Relaxed crystal structures

K4RhO5 (I4), relaxed in r2SCAN:
{"group": "I4", "cell": {"a": 8.018, "c": 5.379}, "sites": [["K", "8c", 0.2018, 0.4013, 0.02], ["Rh", "2a", 0, 0, 0.0668], ["O", "8c", 0.0729, 0.7755, 0.0148], ["O", "2a", 0, 0, 0.4078]]}

K3RhO4 (I-42m), relaxed in r2SCAN:
{"group": "I-42m", "cell": {"a": 6.644, "c": 7.011}, "sites": [["Rh", "2a", 0, 0, 0], ["K", "2b", 0, 0, 0.5], ["K", "4d", 0, 0.5, 0.25], ["O", "8i", 0.1619, 0.1619, 0.1475]]}

K3RhO4 (I-42m), relaxed in r2SCAN:
{"group": "I-42m", "cell": {"a": 6.317, "c": 7.353}, "sites": [["Rh", "2a", 0, 0, 0], ["K", "2b", 0, 0, 0.5], ["K", "4d", 0, 0.5, 0.25], ["O", "8i", 0.2031, 0.2031, 0.065]]}

K9Rh2O9 (C2/m), relaxed in r2SCAN:
{"group": "C2/m", "cell": {"a": 11.082, "b": 5.357, "c": 12.755, "beta": 104.32}, "sites": [["Rh", "4i", 0.6854, 0, 0.2756], ["K", "4i", 0.405, 0, 0.3684], ["K", "4i", 0.9664, 0, 0.1901], ["K", "4i", 0.1344, 0, 0.4494], ["K", "4i", 0.2455, 0, 0.0931], ["K", "2b", 0, 0.5, 0], ["O", "4i", 0.859, 0, 0.3476], ["O", "4i", 0.5121, 0, 0.2081], ["O", "4i", 0.6465, 0, 0.4142], ["O", "4i", 0.7251, 0, 0.1376], ["O", "2a", 0, 0, 0]]}

Rb9Rh2O9 (C2/m), relaxed in r2SCAN:
{"group": "C2/m", "cell": {"a": 11.617, "b": 5.621, "c": 13.329, "beta": 103.89}, "sites": [["Rh", "4i", 0.6858, 0, 0.2765], ["Rb", "4i", 0.4066, 0, 0.3674], ["Rb", "4i", 0.9661, 0, 0.1901], ["Rb", "4i", 0.1372, 0, 0.4502], ["Rb", "4i", 0.2413, 0, 0.0972], ["Rb", "2b", 0, 0.5, 0], ["O", "4i", 0.851, 0, 0.3447], ["O", "4i", 0.5213, 0, 0.2125], ["O", "4i", 0.6481, 0, 0.4093], ["O", "4i", 0.7241, 0, 0.1445], ["O", "2a", 0, 0, 0]]}

Rb6K3Rh2O9 (C2/m), relaxed in r2SCAN:
{"group": "C2/m", "cell": {"a": 11.442, "b": 5.532, "c": 13.091, "beta": 104.28}, "sites": [["Rh", "4i", 0.685, 0, 0.2703], ["Rb", "4i", 0.4045, 0, 0.3642], ["K", "4i", 0.9624, 0, 0.1864], ["Rb", "4i", 0.1338, 0, 0.4487], ["Rb", "4i", 0.2466, 0, 0.0916], ["K", "2b", 0, 0.5, 0], ["O", "4i", 0.8535, 0, 0.3394], ["O", "4i", 0.5172, 0, 0.2044], ["O", "4i", 0.6486, 0, 0.4057], ["O", "4i", 0.7237, 0, 0.1361], ["O", "2a", 0, 0, 0]]}

K6Na3Rh2O9 (P-1), relaxed in r2SCAN:
{"group": "P-1", "cell": {"a": 5.246, "b": 5.956, "c": 12.143, "alpha": 76.31, "beta": 89.28, "gamma": 65.38}, "sites": [["K", "2i", 0.0914, 0.8003, 0.6366], ["K", "2i", 0.2471, 0.489, 0.9088], ["K", "2i", 0.3689, 0.2564, 0.5547], ["Na", "1a", 0, 0, 0], ["Na", "2i", 0.4306, 0.1183, 0.1741], ["Rh", "2i", 0.1929, 0.6421, 0.2642], ["O", "1d", 0.5, 0, 0], ["O", "2i", 0.0339, 0.9969, 0.1919], ["O", "2i", 0.1484, 0.7089, 0.4111], ["O", "2i", 0.2289, 0.5679, 0.1186], ["O", "2i", 0.3722, 0.2812, 0.3344]]}

K4RhO5 (I4), relaxed in HSE06:
{"group": "I4", "cell": {"a": 8.101, "c": 5.424}, "sites": [["K", "8c", 0.2056, 0.3933, 0.02], ["Rh", "2a", 0, 0, 0.0675], ["O", "8c", 0.0682, 0.7796, 0.0148], ["O", "2a", 0, 0, 0.4033]]}

Rb6K3Rh2O9 (P-1), relaxed in r2SCAN:
{"group": "P-1", "cell": {"a": 6.848, "b": 6.642, "c": 10.203, "alpha": 112.18, "beta": 92.44, "gamma": 103.1}, "sites": [["Rh", "2i", 0.3045, 0.935, 0.275], ["K", "2i", 0.3769, 0.2037, 1.0027], ["K", "1g", 0, 0.5, 0.5], ["Rb", "2i", 0.9031, 0.3887, 0.1204], ["Rb", "2i", 0.8201, 0.9599, 0.3632], ["Rb", "2i", 0.4427, 0.5345, 0.3525], ["O", "2i", 0.525, 0.1174, 0.2253], ["O", "2i", 1.1326, 0.7493, 0.3537], ["O", "2i", 0.231, 0.1919, 0.4055], ["O", "2i", 0.3392, 0.6635, 0.1312], ["O", "1a", 0, 0, 0]]}

Rb6K3Rh2O9 (P1), relaxed in r2SCAN:
{"group": "P1", "cell": {"a": 6.459, "b": 5.521, "c": 13.112, "alpha": 90.08, "beta": 104.04, "gamma": 64.71}, "sites": [["Rh", "1a", 0.37, 0.365, 0.2703], ["Rh", "1a", 0.6779, 0.6948, 0.744], ["Rb", "1a", 0.8302, 0.5801, 0.3727], ["Rb", "1a", 0.2243, 0.4236, 0.639], ["Rb", "1a", 0.3011, 0.8794, 0.4556], ["Rb", "1a", 0.7351, 0.1479, 0.5465], ["Rb", "1a", 0.5367, 0.7663, 0.1097], ["Rb", "1a", 0.509, 0.2874, 0.9148], ["K", "1a", 0.9238, 0.0489, 0.2029], ["K", "1a", 0.116, 0.9864, 0.8073], ["K", "1a", 0.0221, 0.5539, 0.0126], ["O", "1a", 0.6936, 0.1346, 0.3385], ["O", "1a", 0.3458, 0.8626, 0.6725], ["O", "1a", 0.0413, 0.4648, 0.2037], ["O", "1a", 1.017, 0.5333, 0.8155], ["O", "1a", 0.3044, 0.3846, 0.4114], ["O", "1a", 0.7499, 0.6391, 0.6113], ["O", "1a", 0.4485, 0.3093, 0.125], ["O", "1a", 0.5974, 0.7438, 0.8786], ["O", "1a", 0.3632, 0.7074, 0.2642]]}
